Relaxed surfaces of NaTe14Nd12 (Pmm2)

Miller indices refer to the conventional cell with roughly a = 4.5 Å, b = 26.1 Å, c = 7.7 Å. A slab's termination, or an adsorbate's site, needn't be the most stable one. Unless it was free, the lattice is the bulk crystal's, which may come from another functional.

A (001) slab (2 Na, 24 Nd and 28 Te atoms), relaxed in r2SCAN+rVV10 with the first 35 atoms held:
54
Lattice="4.4714 0 0 0 26.2197 0 0 0 34.7755" pbc="T T F"
Nd 2.236 1.97 12.9
Te 2.236 7.413 12.893
Te 2.236 18.807 12.893
Nd 2.236 24.25 12.9
Te 0 3.735 14.171
Nd 0 9.356 14.151
Nd 0 16.864 14.151
Te 0 22.485 14.171
Te 2.236 11.082 15.446
Te 2.236 15.138 15.446
Te 2.236 0 15.473
Nd 2.236 5.497 15.456
Nd 2.236 20.723 15.456
Te 0 7.413 16.729
Na 0 13.11 16.741
Te 0 18.806 16.729
Nd 0 1.976 16.75
Nd 0 24.244 16.75
Te 2.236 3.733 18.036
Nd 2.236 9.346 18.04
Nd 2.236 16.873 18.04
Te 2.236 22.486 18.036
Te 0 0 19.325
Nd 0 5.514 19.309
Te 0 11.076 19.303
Te 0 15.144 19.303
Nd 0 20.706 19.309
Nd 2.236 1.97 20.613
Te 2.236 7.413 20.605
Te 2.236 18.807 20.605
Nd 2.236 24.25 20.613
Te 0 3.735 21.883
Nd 0 9.356 21.863
Nd 0 16.864 21.863
Te 0 22.485 21.883
Te 2.236 0 8.074
Nd 0 1.862 9.39
Nd 0 24.358 9.39
Te 2.236 3.926 10.173
Te 2.236 22.293 10.173
Te 0 0 11.829
Nd 0 5.454 11.753
Nd 0 20.766 11.753
Nd 2.236 5.616 22.988
Nd 2.236 20.604 22.988
Te 2.236 11.102 23.129
Te 2.236 15.118 23.129
Te 0 7.284 24.501
Te 0 18.936 24.501
Na 0 13.11 24.948
Nd 2.236 9.43 25.694
Nd 2.236 16.79 25.694
Te 0 10.793 27.135
Te 0 15.427 27.135

A (211) slab (5 Na, 60 Nd and 70 Te atoms), relaxed in r2SCAN+rVV10 with the first 68 atoms held:
135
Lattice="16.0604 0 0 -7.4077 26.3075 0 0 0 29.2728" pbc="T T F"
Te 4.338 11.132 12.04
Nd 6.783 1.993 12.078
Na 11.125 13.183 12.234
Te 13.593 3.781 12.286
Nd 1.847 16.963 12.287
Nd 8.658 20.812 12.327
Nd -0.624 24.374 12.399
Nd 4.329 5.566 12.499
Te 11.136 7.505 12.696
Te 8.664 15.268 12.779
Te -0.617 18.948 12.841
Nd 1.847 9.461 12.902
Te 6.186 22.643 12.896
Te 4.313 0.088 12.952
Nd 11.116 2.086 13.145
Te 8.664 11.214 13.111
Nd 6.205 17.041 13.349
Te 1.85 3.867 13.359
Nd -3.079 20.917 13.396
Nd 3.708 24.456 13.468
Nd 8.658 5.671 13.567
Te -0.617 7.593 13.771
Te -3.07 15.35 13.849
Te 3.728 19.035 13.906
Te 8.643 0.175 14.021
Nd 6.205 9.558 13.962
Te -5.557 22.733 13.968
Nd 15.436 2.168 14.218
Te -3.07 11.308 14.18
Te 6.186 3.956 14.426
Na 3.717 13.358 14.374
Nd 10.499 17.139 14.428
Nd 1.25 20.987 14.467
Nd 8.028 24.549 14.539
Nd 12.982 5.741 14.639
Te 3.728 7.68 14.836
Te 1.256 15.444 14.919
Nd 10.499 9.637 15.042
Te 8.036 19.124 14.981
Te -1.222 22.819 15.036
Te 12.965 0.263 15.092
Nd 3.708 2.261 15.286
Te 1.256 11.389 15.251
Te 10.503 4.043 15.499
Nd -1.203 17.216 15.489
Nd 5.574 21.092 15.536
Nd -3.7 24.631 15.608
Nd 1.25 5.846 15.707
Te 8.036 7.768 15.911
Te 5.583 15.525 15.99
Te -3.68 19.211 16.046
Nd -1.203 9.733 16.102
Te 3.095 22.908 16.108
Te 1.235 0.351 16.161
Te 5.583 11.483 16.321
Nd 8.028 2.343 16.358
Na -3.691 13.533 16.514
Te 14.838 4.131 16.566
Nd 3.092 17.314 16.568
Nd 9.903 21.162 16.607
Nd 0.62 24.724 16.68
Nd 5.574 5.917 16.779
Te 12.381 7.856 16.976
Te 9.909 15.619 17.059
Te 0.628 19.299 17.122
Te 5.558 0.439 17.233
Nd 3.092 9.812 17.182
Te 7.431 22.994 17.176
Te 2.868 10.577 7.747
Te 7.337 15.556 8.117
Te 7.447 10.416 8.519
Na 9.251 12.99 8.667
Nd 0.62 9.038 8.979
Nd 5.005 16.964 9.347
Te -1.881 7.12 9.404
Te 11.631 15.086 9.479
Te 2.484 18.861 9.54
Nd 4.895 9.326 9.669
Te 11.651 10.862 9.834
Na 2.261 12.921 10.012
Te 4.871 3.494 10.134
Nd 9.227 16.777 10.201
Te 0.086 15.384 10.389
Te 2.503 7.246 10.531
Nd 0.155 20.717 10.511
Nd 11.821 5.428 10.627
Te -2.445 22.478 10.578
Te 6.827 18.97 10.652
Nd 9.17 9.39 10.758
Te 9.287 3.627 11.063
Te -0.062 11.087 11.06
Nd 2.535 1.87 11.247
Nd -2.519 16.663 11.195
Nd 4.234 20.671 11.444
Nd -4.806 24.293 11.548
Nd -0.071 5.645 11.573
Te 6.78 7.386 11.577
Te 1.95 22.798 11.629
Nd -2.576 9.389 11.703
Te 4.347 15.156 11.658
Te -4.893 18.905 11.655
Te -7.291 26.265 11.897
Nd 12.385 2.445 17.453
Nd 7.458 17.563 17.457
Nd -1.804 21.293 17.515
Te 3.131 4.144 17.632
Nd 9.979 5.934 17.748
Te 9.994 11.238 17.662
Nd 5 24.792 17.793
Nd 7.38 9.824 18.004
Te 9.952 0.494 18.083
Te 0.514 8.181 18.163
Te -1.943 15.826 18.181
Te 4.859 19.208 18.288
Te -4.316 22.995 18.408
Nd -4.391 17.55 18.455
Nd 0.626 2.477 18.552
Nd 2.548 21.36 18.583
Nd 14.229 6.097 18.709
Nd -6.723 25.007 18.682
Te 7.384 4.484 18.831
Te 4.94 8.115 19.2
Te 14.267 0.597 19.306
Te 9.246 19.451 19.378
Nd 5.086 2.446 19.486
Nd 2.428 6.325 19.518
Nd 6.675 21.267 19.49
Te -0.051 22.926 19.453
Nd -2.337 25.066 19.715
Te 11.829 4.477 19.922
Nd 9.31 2.642 20.153
Te 2.566 0.664 20.338
Te 4.398 23.141 20.53
Nd 1.881 24.978 20.452
Te 7.05 0.731 21.333

A (113) slab (5 Na, 60 Nd and 70 Te atoms), relaxed in r2SCAN+rVV10 with the first 55 atoms held:
135
Lattice="15.4735 0 0 3.8764 26.3143 0 0 0 28.5006" pbc="T T F"
Na 14.191 13.252 12.038
Te 3.87 15.279 12.202
Te 11.607 15.273 12.202
Nd 9.023 16.994 12.339
Nd 16.776 17.001 12.368
Te 6.458 18.927 12.527
Te 14.185 18.929 12.51
Nd 3.874 20.821 12.679
Nd 11.612 20.837 12.683
Te 9.033 22.593 12.832
Te 16.774 22.594 12.84
Nd 14.195 24.345 12.989
Nd 6.462 24.351 12.995
Te 0.005 -0.001 13.159
Te 7.744 -0.001 13.163
Nd 2.585 1.962 13.329
Nd 10.319 1.968 13.323
Te 5.157 3.722 13.465
Te 12.898 3.72 13.473
Nd 7.735 5.477 13.614
Nd 15.471 5.495 13.613
Te 2.581 7.386 13.783
Te 10.308 7.388 13.766
Nd 5.147 9.324 13.924
Nd 12.9 9.312 13.952
Te 7.731 11.043 14.079
Te 15.468 11.037 14.078
Na 10.314 13.063 14.258
Te 7.731 15.084 14.422
Te 15.468 15.09 14.423
Nd 5.147 16.805 14.56
Nd 12.9 16.812 14.589
Te 10.308 18.74 14.731
Te 18.055 18.739 14.748
Nd 7.735 20.649 14.904
Nd 15.471 20.632 14.899
Te 5.157 22.404 15.053
Te 12.898 22.405 15.061
Nd 10.319 24.157 15.21
Nd 18.059 24.162 15.216
Te 7.744 26.124 15.384
Te 15.478 26.125 15.38
Nd 6.442 1.779 15.544
Nd 14.182 1.773 15.549
Te 1.28 3.533 15.686
Te 9.022 3.531 15.694
Nd 3.859 5.289 15.835
Nd 11.594 5.306 15.833
Te 6.432 7.199 15.987
Te 14.179 7.197 16.004
Nd 16.744 9.135 16.144
Nd 9.024 9.123 16.172
Te 11.591 10.848 16.299
Te 3.854 10.854 16.3
Na 6.438 12.874 16.479
Te 3.608 15.852 7.671
Te 14.122 19.356 7.977
Te 9.108 22.986 8.242
Nd 16.643 17.457 8.279
Nd 11.619 21.153 8.621
Te 0.279 0.372 8.827
Te 5.245 4.116 8.876
Nd 6.639 24.716 9.012
Te 10.273 7.741 9.226
Nd 2.77 2.28 9.339
Te 15.327 11.174 9.462
Nd 7.754 5.87 9.563
Nd 12.814 9.537 9.822
Te 7.822 15.949 9.771
Na 2.552 13.376 9.86
Te 15.294 15.432 10.017
Nd 5.079 17.043 10.081
Te 18.086 19.227 10.246
Nd 12.87 17.417 10.267
Te 10.245 19.106 10.306
Nd 15.369 20.888 10.547
Nd 7.829 21.114 10.536
Te 5.084 22.65 10.5
Te 13.052 22.961 10.495
Nd 10.333 24.407 10.857
Nd 18.192 24.67 10.85
Te 11.714 0.183 11.02
Te 9.176 3.759 11.101
Te 4.062 0.171 11.161
Nd 14.317 2.012 11.163
Nd 6.459 2.269 11.213
Te 1.214 4.06 11.158
Nd 3.959 5.569 11.45
Nd 11.498 5.789 11.502
Te 14.209 7.464 11.487
Te 6.363 7.61 11.557
Te 3.898 10.901 11.602
Nd 16.681 9.595 11.734
Nd 9.004 9.269 11.804
Te 11.453 11.235 11.868
Te 3.671 14.875 16.688
Te 11.572 15.059 16.69
Nd 16.722 16.869 16.669
Nd 8.951 16.479 16.821
Te 14.059 18.499 17.001
Te 6.452 18.666 16.98
Nd 3.699 20.318 17.036
Nd 11.687 20.574 17.057
Nd 6.587 24.103 17.339
Te 8.939 22.047 17.387
Te 16.876 22.377 17.408
Nd 14.154 23.854 17.361
Te 11.766 25.959 17.388
Te 3.997 25.948 17.504
Nd 2.717 1.482 17.65
Nd 10.29 1.719 17.715
Te 13.012 3.177 18.012
Te 5.074 3.499 18.046
Nd 7.825 5.014 17.969
Nd 15.316 5.273 17.997
Te 2.591 6.901 18.232
Nd 12.872 8.757 18.209
Te 10.205 7.072 18.263
Nd 5.093 9.053 18.41
Te 7.679 10.522 18.521
Te 15.297 10.742 18.472
Nd 5.04 16.648 18.706
Na 2.625 12.246 18.753
Nd 15.472 20.269 18.961
Te 7.517 15.045 19.083
Nd 10.49 23.838 19.195
Te 17.949 18.394 19.319
Nd 6.622 1.432 19.53
Te 12.954 21.993 19.674
Te 8.01 25.766 19.696
Nd 11.613 4.998 19.898
Nd 16.606 8.654 20.204
Te 9.092 3.173 20.306
Te 14.086 6.803 20.557
Te 3.655 10.153 20.896

A (102) slab (4 Na, 48 Nd and 56 Te atoms), relaxed in r2SCAN+rVV10 with the first 50 atoms held:
108
Lattice="11.8094 0 0 0 26.2197 0 0 0 29.1578" pbc="T T F"
Te 10.959 7.413 12.146
Te 10.959 18.807 12.146
Nd 10.964 1.97 12.152
Nd 10.964 24.25 12.152
Te 8.43 0 12.637
Nd 8.419 5.514 12.625
Te 8.415 11.076 12.62
Te 8.415 15.144 12.62
Nd 8.419 20.706 12.625
Te 5.895 3.733 13.121
Nd 5.898 9.346 13.124
Nd 5.898 16.873 13.124
Te 5.895 22.486 13.121
Nd 3.362 1.976 13.608
Te 3.349 7.413 13.592
Na 3.356 13.11 13.601
Te 3.349 18.806 13.592
Nd 3.362 24.244 13.608
Te 0.835 0 14.1
Nd 0.824 5.497 14.088
Te 0.818 11.082 14.08
Te 0.818 15.138 14.08
Nd 0.824 20.723 14.088
Te 10.101 3.735 14.574
Nd 10.088 9.356 14.559
Nd 10.088 16.864 14.559
Te 10.101 22.485 14.574
Nd 7.578 1.97 15.073
Te 7.573 7.413 15.067
Te 7.573 18.807 15.067
Nd 7.578 24.25 15.073
Nd 5.033 5.514 15.545
Te 5.029 11.076 15.541
Te 5.029 15.144 15.541
Nd 5.033 20.706 15.545
Te 5.044 0 15.557
Te 2.509 3.733 16.042
Nd 2.512 9.346 16.045
Nd 2.512 16.873 16.045
Te 2.509 22.486 16.042
Nd 11.786 1.976 16.528
Te 11.772 7.413 16.512
Na 11.779 13.11 16.521
Te 11.772 18.806 16.512
Nd 11.786 24.244 16.528
Te 9.258 0 17.021
Nd 9.247 5.497 17.008
Te 9.241 11.082 17.001
Te 9.241 15.138 17.001
Nd 9.247 20.723 17.008
Te 7.396 10.834 8.136
Te 7.396 15.386 8.136
Na 9.859 13.11 8.507
Te 2.535 7.258 9.125
Nd 5.027 9.196 9.066
Nd 5.027 17.024 9.066
Te 2.535 18.962 9.125
Te 11.715 10.679 9.319
Te 11.715 15.541 9.319
Te 9.314 3.697 10.03
Nd 0.082 5.497 10.028
Nd 0.082 20.723 10.028
Te 9.314 22.523 10.03
Nd 9.141 9.403 10.226
Nd 9.141 16.817 10.226
Na 6.64 13.11 10.421
Te 6.743 7.28 10.63
Te 6.743 18.94 10.63
Nd 6.875 1.962 10.929
Nd 6.875 24.258 10.929
Te 4.405 0 11.218
Te 4.136 11.097 11.191
Te 4.136 15.122 11.191
Nd 4.122 5.606 11.313
Nd 4.122 20.614 11.313
Te 1.759 3.563 11.532
Nd 1.529 9.375 11.491
Nd 1.529 16.845 11.491
Te 1.759 22.656 11.532
Nd 6.742 9.197 17.323
Nd 6.742 17.023 17.323
Te 6.776 3.682 17.486
Te 6.776 22.537 17.486
Te 4.146 7.481 18.001
Te 4.146 18.739 18.001
Nd 4.254 1.997 18.078
Nd 4.254 24.223 18.078
Te 1.764 0 18.247
Nd 1.735 5.448 18.354
Nd 1.735 20.772 18.354
Te 1.557 10.779 18.614
Te 1.557 15.441 18.614
Nd 10.828 9.239 18.708
Nd 10.828 16.981 18.708
Te 10.9 3.905 19.077
Te 10.9 22.315 19.077
Nd 8.567 1.837 19.359
Nd 8.567 24.382 19.359
Te 8.329 7.429 19.547
Te 8.329 18.791 19.547
Nd 5.797 5.566 19.585
Nd 5.797 20.654 19.585
Te 6.007 0 19.872
Nd 0.914 1.973 20.427
Nd 0.914 24.247 20.427
Te 3.4 3.845 20.584
Te 3.4 22.374 20.584
Te 10.374 0 21.259
